Relaxed structures from a DFT study of Si on Ga's site next to interstitial H in GaP (F-43m)

They can include metastable forms and reference structures, such as a clean host or a free molecule. Learned potentials proposed many of the starting structures, and made any amorphous part.

A periodic cell (Ga127HP128Si, charge +2), relaxed in HSE06:
257
Lattice="-10.93 10.93 10.93 10.93 -10.93 10.93 10.93 10.93 -10.93" pbc="T T T"
P 6.833 6.834 -6.833
P 12.294 6.829 -6.83
P 9.57 9.563 -6.839
Ga 5.465 5.478 -5.464
Ga 10.924 5.461 -5.461
Ga 16.388 5.465 -5.46
Ga 8.201 8.197 -5.468
Ga 13.659 8.194 -5.46
Ga 5.467 10.925 -5.466
Ga 8.209 13.646 -5.477
P 6.831 4.104 -4.099
P 17.755 4.103 -4.098
P 9.564 6.832 -4.1
P 15.024 6.831 -4.097
P 6.834 9.562 -4.102
P 4.098 12.291 -4.099
P 6.838 15.01 -4.103
Ga 10.926 2.727 -2.727
Ga 16.389 2.736 -2.733
Ga 5.466 2.772 -2.715
Ga 8.201 5.472 -2.729
Ga 13.657 5.462 -2.733
Ga 5.467 8.202 -2.732
Ga 10.931 8.197 -2.733
Ga 2.731 10.927 -2.73
Ga 8.2 10.924 -2.736
Ga 5.468 13.643 -2.736
Ga 2.739 16.381 -2.703
P 6.842 1.383 -1.376
P 12.3 1.37 -1.364
P 17.754 1.37 -1.366
P 4.097 4.125 -1.367
P 9.569 4.105 -1.367
P 15.026 4.101 -1.367
P 6.836 6.837 -1.365
P 12.296 6.832 -1.367
P 4.096 9.563 -1.366
P 9.565 9.563 -1.368
P 6.832 12.289 -1.368
P 4.099 15.009 -1.364
Ga 10.945 0.012 0.009
Ga 16.391 0.004 0.004
Ga 13.665 2.739 0.005
Ga 19.119 2.73 0
Ga 2.755 2.765 0.003
Ga 8.214 2.752 0.01
Ga 0.003 5.473 0
Ga 5.475 5.483 0.008
Ga 10.936 5.47 0.004
Ga 2.729 8.202 0.004
Ga 8.205 8.201 0.004
Ga -0.006 10.927 0.005
Ga 5.46 10.926 -0.003
Ga 2.721 13.647 0.01
Ga 8.196 13.656 -0.008
Ga 5.442 16.369 0.005
Ga 5.57 0.041 0.06
Ga 2.691 19.022 0.06
P 4.097 1.352 1.349
P 6.863 -1.378 1.401
P 12.301 -1.363 1.367
P 17.757 -1.365 1.367
P -1.367 1.366 1.366
P 9.57 1.372 1.369
P 15.029 1.374 1.372
P 1.367 4.1 1.366
P 6.834 4.104 1.367
P 12.3 4.106 1.373
P 17.758 4.099 1.366
P -1.367 6.834 1.366
P 4.098 6.836 1.367
P 9.572 6.832 1.374
P 15.027 6.831 1.363
P 1.359 9.564 1.372
P 6.825 9.562 1.36
P 12.294 9.563 1.362
P -1.373 12.292 1.373
P 4.096 12.292 1.367
P 9.56 12.297 1.36
P 1.361 15.023 1.369
P 4.11 17.73 1.401
Ga 10.929 -2.724 2.726
Ga 16.392 -2.731 2.734
Ga 2.738 -0.006 2.738
Ga 13.665 0.004 2.736
Ga 19.125 -0.005 2.731
Ga 0.006 2.727 2.73
Ga 5.473 2.732 2.729
Ga 10.937 2.74 2.738
Ga 16.398 2.737 2.739
Ga -2.722 5.454 2.721
Ga 2.737 5.467 2.731
Ga 8.203 5.47 2.738
Ga 13.669 5.471 2.736
Ga -0.005 8.195 2.739
Ga 5.464 8.2 2.734
Ga 10.941 8.2 2.738
Ga -2.738 10.924 2.736
Ga 2.728 10.927 2.736
Ga 8.18 10.936 2.715
Ga -0.008 13.655 2.738
Ga 5.457 13.664 2.726
Ga -2.737 16.389 2.738
Ga 0 19.119 2.729
Ga 5.468 -2.735 2.759
Ga 8.226 0.013 2.759
Ga 2.72 16.367 2.759
P 6.834 -4.102 4.107
P 12.292 -4.093 4.091
P 4.099 -1.367 4.104
P 9.575 -1.366 4.109
P 15.028 -1.365 4.098
P 1.371 1.362 4.093
P 6.834 1.369 4.1
P 12.3 1.371 4.102
P 17.761 1.363 4.097
P -1.361 4.094 4.094
P 4.099 4.093 4.091
P 9.57 4.104 4.103
P 15.03 4.112 4.114
P 1.37 6.832 4.097
P 6.828 6.83 4.097
P 12.316 6.837 4.126
P -1.379 9.563 4.114
P 4.097 9.564 4.098
P 9.538 9.556 4.076
P -4.105 12.276 4.126
P 1.361 12.293 4.102
P 6.825 12.3 4.091
P -1.372 15.023 4.103
P 4.098 15.017 4.109
Ga 10.867 10.954 5.407
Ga 10.917 -5.447 5.454
Ga 8.197 -2.725 5.47
Ga 13.659 -2.726 5.461
Ga 0.005 -0.006 5.462
Ga 5.468 0.004 5.47
Ga 10.938 0.005 5.472
Ga 2.738 2.728 5.462
Ga 8.201 2.738 5.469
Ga 13.668 2.73 5.469
Ga -5.426 5.454 5.458
Ga 0.017 5.453 5.453
Ga 5.465 5.461 5.462
Ga 10.933 5.468 5.473
Ga -2.721 8.159 5.458
Ga 2.737 8.196 5.464
Ga 8.185 8.197 5.465
Ga 0.003 10.925 5.469
Ga 5.459 10.933 5.461
Ga -2.735 13.66 5.473
Ga 2.727 13.654 5.472
Ga 8.18 13.675 5.454
P 12.286 -6.813 6.825
P 9.56 -4.092 6.832
P 15.028 -4.091 6.828
P 1.366 -1.367 6.831
P 6.832 -1.362 6.833
P 12.297 -1.366 6.833
P -1.361 1.36 6.828
P 4.1 1.366 6.831
P 9.57 1.373 6.832
P 1.372 4.094 6.828
P 6.83 4.099 6.83
P 12.312 4.111 6.834
P -1.347 6.824 6.827
P 4.1 6.828 6.828
P 9.558 6.831 6.831
P 1.372 9.564 6.831
P 6.824 9.565 6.828
P 12.234 9.556 6.787
P -1.379 12.28 6.834
P 4.098 12.295 6.833
P 9.545 12.307 6.825
P 1.359 15.023 6.832
P -6.774 6.867 6.884
P -4.135 9.506 6.883
Ga 10.869 -8.137 8.179
Ga 8.18 -5.447 8.192
Ga 13.656 -5.444 8.191
Ga 5.459 -2.727 8.195
Ga 10.927 -2.726 8.197
Ga 2.732 0.001 8.195
Ga 8.2 0.005 8.197
Ga 0.007 2.726 8.19
Ga 5.465 2.732 8.197
Ga 10.936 2.736 8.203
Ga -2.693 5.426 8.158
Ga 2.738 5.462 8.193
Ga 8.19 5.462 8.201
Si -5.36 8.093 8.187
Ga 0.019 8.194 8.194
Ga 5.461 8.196 8.198
Ga 10.89 8.197 8.215
Ga -2.719 10.924 8.227
Ga 2.736 10.931 8.2
Ga 8.176 10.937 8.191
H -7.291 10.023 8.703
P -4.08 6.813 9.535
P 12.233 -9.501 9.597
P 9.536 -6.804 9.574
P 6.822 -4.089 9.565
P 12.293 -4.091 9.564
P 4.096 -1.363 9.562
P 9.562 -1.363 9.563
P 1.367 1.366 9.563
P 6.83 1.366 9.563
P 12.292 1.362 9.565
P -1.36 4.092 9.564
P 4.1 4.097 9.562
P 9.558 4.094 9.563
P 1.373 6.83 9.562
P 6.825 6.826 9.565
P 12.279 6.82 9.554
P -1.346 9.563 9.566
P 4.1 9.567 9.564
P 9.538 9.565 9.563
P -6.575 9.307 9.695
Ga 5.464 -5.465 10.925
Ga 2.733 -2.731 10.924
Ga 8.198 -2.731 10.925
Ga -0.002 0.001 10.924
Ga 5.464 0 10.924
Ga 2.732 2.735 10.924
Ga 8.193 2.726 10.933
Ga 10.911 5.448 10.94
Ga 0.007 5.467 10.921
Ga 5.462 5.458 10.934
Ga -2.706 8.221 10.935
Ga 2.736 8.203 10.927
Ga 8.18 8.188 10.938
Ga 10.897 10.908 10.933
P 6.832 -1.364 12.293
P 4.099 1.368 12.292
P -4.094 4.102 12.287
P 1.366 4.102 12.29
P 6.83 4.09 12.304
P -1.37 6.826 12.287
P 4.101 6.838 12.29
P 9.559 6.829 12.297
P -9.55 9.566 12.279
Ga 5.472 -2.74 13.641
Ga 2.72 0.012 13.642
Ga -0.013 2.745 13.646
Ga 2.726 5.482 13.645
Ga 5.463 2.721 13.668
Ga -2.737 5.47 13.661
P 6.835 -4.102 15.017
P 4.098 -1.365 15.004
P 1.356 1.376 15.014
P -1.371 4.104 15.023
P 4.106 4.125 15.006
Ga 2.708 2.795 16.337
Ga 2.759 -2.7 16.388
Ga 5.433 -0.027 16.388
P 4.107 1.429 17.717
Ga 2.361 0.372 18.791

A periodic cell (Ga127HP128Si), relaxed in HSE06:
257
Lattice="-10.93 10.93 10.93 10.93 -10.93 10.93 10.93 10.93 -10.93" pbc="T T T"
Si 10.633 10.633 -10.633
H 9.739 9.739 -9.74
Ga 10.94 8.204 -8.203
Ga 8.203 10.94 -8.203
P 6.834 6.834 -6.834
P 12.296 6.826 -6.826
P 9.57 9.57 -6.834
P 6.826 12.296 -6.826
Ga 5.466 5.466 -5.466
Ga 10.928 5.462 -5.462
Ga 8.201 8.202 -5.469
Ga 13.659 8.194 -5.464
Ga 5.462 10.929 -5.462
Ga 8.194 13.66 -5.464
P 6.823 4.096 -4.096
P 12.296 4.097 -4.097
P 4.095 6.824 -4.096
P 9.561 6.83 -4.099
P 6.83 9.561 -4.099
P 4.096 12.297 -4.097
Ga 5.451 2.73 -2.73
Ga 10.93 2.731 -2.731
Ga 16.393 2.736 -2.736
Ga 2.729 5.451 -2.73
Ga 8.192 5.463 -2.733
Ga 13.662 5.466 -2.733
Ga 5.462 8.193 -2.733
Ga 10.928 8.196 -2.734
Ga 2.73 10.93 -2.731
Ga 8.196 10.928 -2.734
Ga 5.465 13.662 -2.733
Ga 2.736 16.394 -2.736
P 6.831 1.368 -1.368
P 12.296 1.364 -1.364
P 17.761 1.369 -1.37
P 4.067 4.068 -1.356
P 9.563 4.099 -1.368
P 15.028 4.099 -1.366
P 1.367 6.831 -1.368
P 6.819 6.819 -1.364
P 12.296 6.832 -1.367
P 4.099 9.564 -1.368
P 9.559 9.559 -1.367
P 1.364 12.296 -1.364
P 6.831 12.296 -1.367
P 4.099 15.029 -1.366
P 1.369 17.761 -1.37
P 1.217 1.217 -1.217
Ga 5.468 0 0
Ga 10.931 -0.003 0.003
Ga 16.392 0 0
Ga 2.671 2.671 -0.02
Ga 8.198 2.732 -0.002
Ga 13.661 2.733 0
Ga 5.445 5.446 -0.002
Ga 0 5.469 0
Ga 10.929 5.465 -0.002
Ga 2.732 8.198 -0.002
Ga 8.19 8.19 -0.002
Ga -0.004 10.931 0.003
Ga 5.465 10.93 -0.002
Ga 10.926 10.927 -0.001
Ga 2.732 13.662 0
Ga -0.001 16.393 0
P 1.416 -1.367 1.367
P 6.833 -1.366 1.366
P 12.296 -1.371 1.371
P 17.764 -1.359 1.359
P -1.368 1.416 1.367
P 4.108 1.381 1.357
P 9.564 1.367 1.366
P 15.028 1.367 1.366
P 1.38 4.108 1.357
P 6.833 4.101 1.364
P 12.295 4.1 1.365
P -1.366 6.834 1.366
P 4.101 6.834 1.364
P 9.564 6.832 1.365
P 1.366 9.565 1.366
P 6.831 9.564 1.365
P -1.371 12.297 1.371
P 4.099 12.296 1.366
P 1.367 15.028 1.366
P -1.36 17.764 1.359
Ga 5.466 -2.73 2.73
Ga 10.932 -2.74 2.74
Ga 16.398 -2.728 2.728
Ga 2.763 0.033 2.734
Ga 8.199 0.001 2.732
Ga 13.663 -0.002 2.733
Ga 5.47 2.74 2.731
Ga 10.93 2.733 2.732
Ga 16.393 2.73 2.736
Ga 0.032 2.763 2.735
Ga -2.731 5.466 2.73
Ga 2.739 5.47 2.73
Ga 8.198 5.467 2.731
Ga 13.661 5.466 2.732
Ga 0 8.199 2.732
Ga 5.467 8.199 2.731
Ga 10.93 8.198 2.731
Ga -2.74 10.932 2.74
Ga 2.733 10.931 2.732
Ga 8.197 10.931 2.731
Ga -0.002 13.664 2.733
Ga 5.466 13.662 2.732
Ga -2.728 16.399 2.728
Ga 2.729 16.394 2.736
P 6.83 -4.097 4.097
P 12.294 -4.111 4.11
P 4.095 -1.368 4.097
P 9.565 -1.366 4.098
P 15.029 -1.369 4.1
P 1.369 1.369 4.099
P 6.83 1.366 4.097
P 12.297 1.366 4.098
P -1.368 4.096 4.097
P 4.101 4.101 4.098
P 9.563 4.1 4.098
P 15.028 4.1 4.097
P -4.098 6.831 4.097
P 1.366 6.831 4.097
P 6.832 6.833 4.099
P 12.296 6.833 4.099
P -1.366 9.565 4.098
P 4.099 9.563 4.098
P 9.564 9.564 4.096
P -4.111 12.294 4.11
P 1.366 12.297 4.098
P 6.832 12.296 4.099
P -1.369 15.029 4.1
P 4.1 15.028 4.097
Ga 5.464 -5.463 5.463
Ga 10.932 -5.484 5.484
Ga 8.198 -2.731 5.463
Ga 13.663 -2.737 5.467
Ga -0.001 0 5.467
Ga 5.465 0 5.464
Ga 10.931 0 5.465
Ga 2.736 2.736 5.466
Ga 8.197 2.732 5.464
Ga 13.663 2.732 5.464
Ga -5.464 5.464 5.463
Ga 0 5.465 5.464
Ga 5.466 5.467 5.466
Ga 10.93 5.466 5.465
Ga -2.732 8.199 5.462
Ga 2.731 8.198 5.464
Ga 8.199 8.2 5.463
Ga -5.485 10.932 5.484
Ga -0.001 10.932 5.465
Ga 5.465 10.93 5.465
Ga -2.738 13.663 5.467
Ga 2.732 13.663 5.464
P 6.831 -6.829 6.829
P 4.1 -4.098 6.832
P 9.565 -4.096 6.829
P 1.367 -1.366 6.832
P 6.831 -1.367 6.83
P 12.297 -1.366 6.831
P -1.366 1.367 6.832
P 4.099 1.366 6.831
P 9.564 1.366 6.83
P -4.098 4.1 6.832
P 1.366 4.099 6.831
P 6.832 4.098 6.83
P 12.296 4.099 6.831
P -6.829 6.831 6.828
P -1.367 6.832 6.83
P 4.098 6.833 6.83
P 9.562 6.833 6.834
P -4.097 9.566 6.829
P 1.366 9.564 6.83
P 6.832 9.562 6.834
P -1.367 12.298 6.831
P 4.098 12.296 6.831
P 12.286 -6.862 6.862
P -6.863 12.286 6.862
Ga 8.199 -5.46 8.19
Ga 5.466 -2.732 8.198
Ga 10.931 -2.732 8.198
Ga 2.732 0 8.198
Ga 8.197 0.001 8.197
Ga -0.001 2.733 8.198
Ga 5.465 2.733 8.197
Ga 10.929 2.732 8.197
Ga -2.733 5.466 8.198
Ga 2.733 5.466 8.197
Ga 8.194 5.464 8.2
Ga -5.46 8.199 8.19
Ga 0 8.198 8.197
Ga 5.464 8.194 8.2
Ga 10.962 8.196 8.166
Ga -2.732 10.932 8.198
Ga 2.732 10.93 8.197
Ga 8.195 10.962 8.167
Ga 10.949 -8.259 8.259
Ga -8.259 10.95 8.259
P 9.573 -6.822 9.549
P -6.822 9.573 9.549
P 9.563 9.563 9.513
P 6.833 -4.099 9.564
P 4.099 -1.366 9.564
P 9.564 -1.365 9.563
P 1.364 1.364 9.564
P 6.831 1.367 9.564
P -1.366 4.1 9.564
P 4.096 4.097 9.563
P 9.564 4.098 9.563
P -4.1 6.833 9.564
P 1.367 6.832 9.564
P 6.826 6.826 9.564
P -1.366 9.564 9.563
P 4.098 9.564 9.563
Ga 8.195 -8.167 10.897
Ga 5.465 -5.465 10.93
Ga 2.733 -2.732 10.929
Ga 8.197 -2.731 10.929
Ga 5.465 0.002 10.93
Ga -2.733 2.733 10.929
Ga 2.731 2.731 10.93
Ga 8.196 2.734 10.932
Ga -5.465 5.466 10.93
Ga 0.001 5.465 10.93
Ga 5.462 5.462 10.931
Ga -8.167 8.195 10.897
Ga -2.731 8.198 10.929
Ga 2.733 8.197 10.932
Ga 8.203 8.204 10.92
P 6.832 -6.834 12.298
P 4.099 -4.098 12.296
P 1.366 -1.366 12.295
P 6.831 -1.365 12.296
P -1.366 1.367 12.295
P 4.099 1.368 12.296
P -4.099 4.1 12.297
P 1.367 4.099 12.296
P 6.83 4.099 12.299
P -6.834 6.833 12.298
P -1.365 6.832 12.296
P 4.099 6.83 12.299
Ga 5.467 -2.731 13.661
Ga 2.732 0.002 13.662
Ga 0.001 2.732 13.662
Ga 5.463 2.733 13.667
Ga -2.732 5.467 13.661
Ga 2.733 5.463 13.667
P 4.101 -1.364 15.026
P 1.367 1.368 15.029
P -1.365 4.101 15.026
P 4.095 4.096 15.036
Ga 2.739 -2.731 16.39
Ga 0 0 16.391
Ga -2.731 2.74 16.39
Ga 2.729 2.73 16.408
P 1.38 -1.357 17.751
P -1.357 1.381 17.751

A periodic cell (Ga127HP128Si, charge +2), relaxed in DD-r2SCAN (10.7% exact exchange):
257
Lattice="-10.888 10.888 10.888 10.888 -10.888 10.888 10.888 10.888 -10.888" pbc="T T T"
P 9.527 12.247 -9.527
P 6.807 6.807 -6.806
P 12.247 6.801 -6.803
P 9.533 9.525 -6.812
P 6.805 12.244 -6.807
Ga 8.178 13.593 -5.455
Ga 10.883 5.439 -5.44
Ga 16.326 5.443 -5.439
Ga 5.445 5.455 -5.443
Ga 8.17 8.165 -5.447
Ga 13.607 8.162 -5.439
Ga 5.446 10.882 -5.444
P 6.806 4.087 -4.083
P 17.687 4.086 -4.081
P 9.528 6.805 -4.084
P 14.967 6.803 -4.081
P 6.808 9.524 -4.086
P 4.083 12.242 -4.083
P 6.812 14.951 -4.087
Ga 10.885 2.716 -2.716
Ga 16.327 2.724 -2.722
Ga 5.445 2.76 -2.704
Ga 13.605 5.44 -2.722
Ga 8.17 5.45 -2.718
Ga 5.446 8.169 -2.721
Ga 10.889 8.164 -2.722
Ga 2.721 10.883 -2.719
Ga 8.169 10.881 -2.725
Ga 5.448 13.59 -2.725
Ga 2.727 16.316 -2.693
P 6.816 1.377 -1.37
P 12.254 1.364 -1.359
P 17.687 1.363 -1.36
P 4.083 4.107 -1.361
P 9.532 4.087 -1.361
P 14.969 4.084 -1.361
P 1.358 6.811 -1.36
P 6.811 6.81 -1.359
P 12.25 6.805 -1.362
P 4.081 9.525 -1.36
P 9.529 9.525 -1.362
P 1.358 12.244 -1.359
P 6.806 12.241 -1.363
P 4.084 14.95 -1.358
Ga 10.904 0.01 0.01
Ga 16.329 0.002 0.004
Ga 8.183 2.74 0.01
Ga 13.613 2.727 0.005
Ga 19.047 2.718 0
Ga 2.744 2.752 0.003
Ga 10.895 5.448 0.004
Ga 16.332 5.442 -0.004
Ga 0.003 5.451 0
Ga 5.454 5.46 0.008
Ga 2.719 8.169 0.004
Ga 8.174 8.168 0.004
Ga -0.005 10.884 0.005
Ga 5.44 10.883 -0.003
Ga 10.886 10.887 -0.005
Ga 2.711 13.594 0.01
Ga 8.165 13.602 -0.008
Ga 5.422 16.304 0.007
Ga 5.547 0.041 0.06
Ga 2.681 18.95 0.06
P 4.081 1.347 1.346
P 6.836 -1.373 1.396
P 12.254 -1.36 1.362
P 17.689 -1.361 1.363
P 9.533 1.365 1.364
P 14.971 1.367 1.367
P 1.362 4.083 1.361
P 6.808 4.087 1.362
P 12.254 4.088 1.368
P 17.691 4.082 1.361
P -1.361 6.807 1.361
P 4.082 6.808 1.363
P 9.536 6.805 1.369
P 14.97 6.803 1.358
P 1.354 9.526 1.367
P 6.8 9.524 1.355
P 12.248 9.525 1.358
P -1.367 12.244 1.368
P 4.081 12.243 1.362
P 9.524 12.248 1.355
P 1.356 14.964 1.365
P 4.094 17.661 1.396
Ga 5.447 -2.726 2.748
Ga 10.888 -2.715 2.717
Ga 16.33 -2.722 2.724
Ga 2.728 -0.007 2.729
Ga 8.194 0.011 2.749
Ga 13.614 0.003 2.726
Ga 19.052 -0.006 2.721
Ga 0.006 2.715 2.72
Ga 5.453 2.721 2.72
Ga 10.896 2.728 2.728
Ga 16.336 2.725 2.728
Ga -2.711 5.432 2.711
Ga 2.728 5.445 2.721
Ga 8.172 5.447 2.728
Ga 13.617 5.448 2.725
Ga -0.004 8.162 2.728
Ga 5.443 8.168 2.724
Ga 10.899 8.167 2.727
Ga -2.727 10.881 2.725
Ga 2.719 10.884 2.726
Ga 8.15 10.893 2.706
Ga -0.007 13.602 2.728
Ga 5.437 13.61 2.717
Ga -2.726 16.325 2.728
Ga 2.71 16.303 2.749
Ga 0 19.044 2.72
P 6.808 -4.087 4.091
P 4.084 -1.363 4.089
P 9.539 -1.362 4.094
P 14.971 -1.361 4.083
P 1.366 1.356 4.078
P 6.808 1.362 4.085
P 12.253 1.364 4.086
P -1.356 4.077 4.079
P 4.084 4.076 4.076
P 9.533 4.087 4.088
P 14.972 4.094 4.098
P 1.365 6.804 4.081
P 6.803 6.802 4.082
P 12.269 6.809 4.109
P -1.372 9.525 4.098
P 4.082 9.526 4.083
P 9.503 9.518 4.061
P -4.088 12.229 4.109
P 1.357 12.245 4.086
P 6.8 12.252 4.076
P -1.366 14.964 4.088
P 4.083 14.959 4.094
Ga 10.876 -5.428 5.433
Ga 8.166 -2.716 5.449
Ga 13.607 -2.717 5.44
Ga 0.005 -0.007 5.441
Ga 5.448 0.002 5.449
Ga 2.728 2.716 5.441
Ga 8.171 2.726 5.448
Ga 13.616 2.718 5.448
Ga -5.406 5.431 5.436
Ga 0.017 5.432 5.433
Ga 5.445 5.439 5.441
Ga -2.709 8.127 5.436
Ga 2.727 8.163 5.444
Ga 8.154 8.164 5.445
Ga 0.004 10.882 5.448
Ga 5.439 10.89 5.44
Ga 10.827 10.911 5.388
Ga 8.149 13.622 5.433
Ga 10.897 0.004 5.452
Ga 10.891 5.445 5.452
Ga -2.724 13.607 5.452
Ga 2.717 13.601 5.452
P 12.24 -6.788 6.799
P 9.524 -4.078 6.807
P 14.971 -4.077 6.802
P 1.362 -1.363 6.805
P 6.806 -1.358 6.807
P 12.251 -1.362 6.808
P -1.356 1.354 6.803
P 4.084 1.36 6.805
P 9.534 1.367 6.806
P 1.367 4.077 6.802
P 6.805 4.082 6.804
P 12.265 4.093 6.807
P -1.342 6.797 6.801
P 4.085 6.801 6.802
P 9.522 6.804 6.805
P 1.367 9.526 6.805
P 6.798 9.526 6.802
P 12.189 9.517 6.763
P -1.372 12.233 6.807
P 4.083 12.246 6.808
P 9.51 12.258 6.799
P 1.355 14.964 6.806
P -6.751 6.837 6.854
P -4.116 9.472 6.854
Ga 10.831 -8.11 8.148
Ga -2.682 5.404 8.128
Ga 8.15 -5.428 8.161
Ga 13.604 -5.425 8.16
Ga 5.439 -2.718 8.164
Ga 10.886 -2.717 8.166
Ga 2.722 0 8.164
Ga 8.169 0.004 8.166
Ga 0.007 2.714 8.159
Ga 5.445 2.72 8.166
Ga 10.894 2.724 8.172
Ga 2.728 5.44 8.163
Ga 8.159 5.44 8.17
Si -5.34 8.062 8.155
Ga 0.019 8.162 8.163
Ga 5.441 8.163 8.167
Ga 10.85 8.164 8.184
Ga -2.707 10.882 8.195
Ga 2.726 10.888 8.169
Ga 8.146 10.893 8.16
H -7.271 9.992 8.672
P 9.502 -6.781 9.537
P 6.797 -4.076 9.528
P 4.081 -1.359 9.526
P 9.526 -1.36 9.527
P 1.362 1.359 9.527
P 6.805 1.36 9.526
P -1.354 4.075 9.528
P 4.085 4.08 9.526
P 9.522 4.077 9.527
P -4.063 6.784 9.501
P 1.369 6.803 9.525
P 6.8 6.799 9.529
P 12.233 6.793 9.518
P -1.341 9.526 9.53
P 4.085 9.529 9.528
P 9.503 9.527 9.527
P 12.191 -9.47 9.56
P -6.554 9.276 9.661
Ga 2.723 -2.722 10.882
Ga 8.167 -2.722 10.884
Ga 5.443 -0.001 10.882
Ga 2.722 2.723 10.883
Ga 8.162 2.715 10.892
Ga 0.008 5.444 10.88
Ga 5.441 5.436 10.892
Ga 10.87 5.426 10.898
Ga -2.695 8.188 10.895
Ga 2.726 8.17 10.885
Ga 8.149 8.155 10.896
Ga 10.857 10.865 10.891
P 6.806 -1.36 12.246
P 4.084 1.362 12.246
P -4.077 4.085 12.241
P 1.361 4.085 12.243
P -1.363 6.799 12.241
P 4.086 6.81 12.243
P -9.513 9.528 12.234
P 6.805 4.073 12.257
P 9.523 6.801 12.25
Ga 5.452 -2.73 13.589
Ga 2.711 0.011 13.59
Ga -0.012 2.733 13.594
Ga 5.442 2.71 13.615
Ga -2.726 5.447 13.61
Ga 2.716 5.459 13.594
P 4.082 -1.361 14.948
P 4.091 4.107 14.949
P 6.809 -4.088 14.959
P 1.352 1.37 14.957
P -1.365 4.087 14.966
P 1.358 6.809 14.964
Ga 2.747 -2.692 16.324
Ga 5.413 -0.026 16.324
Ga 2.698 2.782 16.276
P 4.092 1.42 17.651
Ga 2.362 0.36 18.725
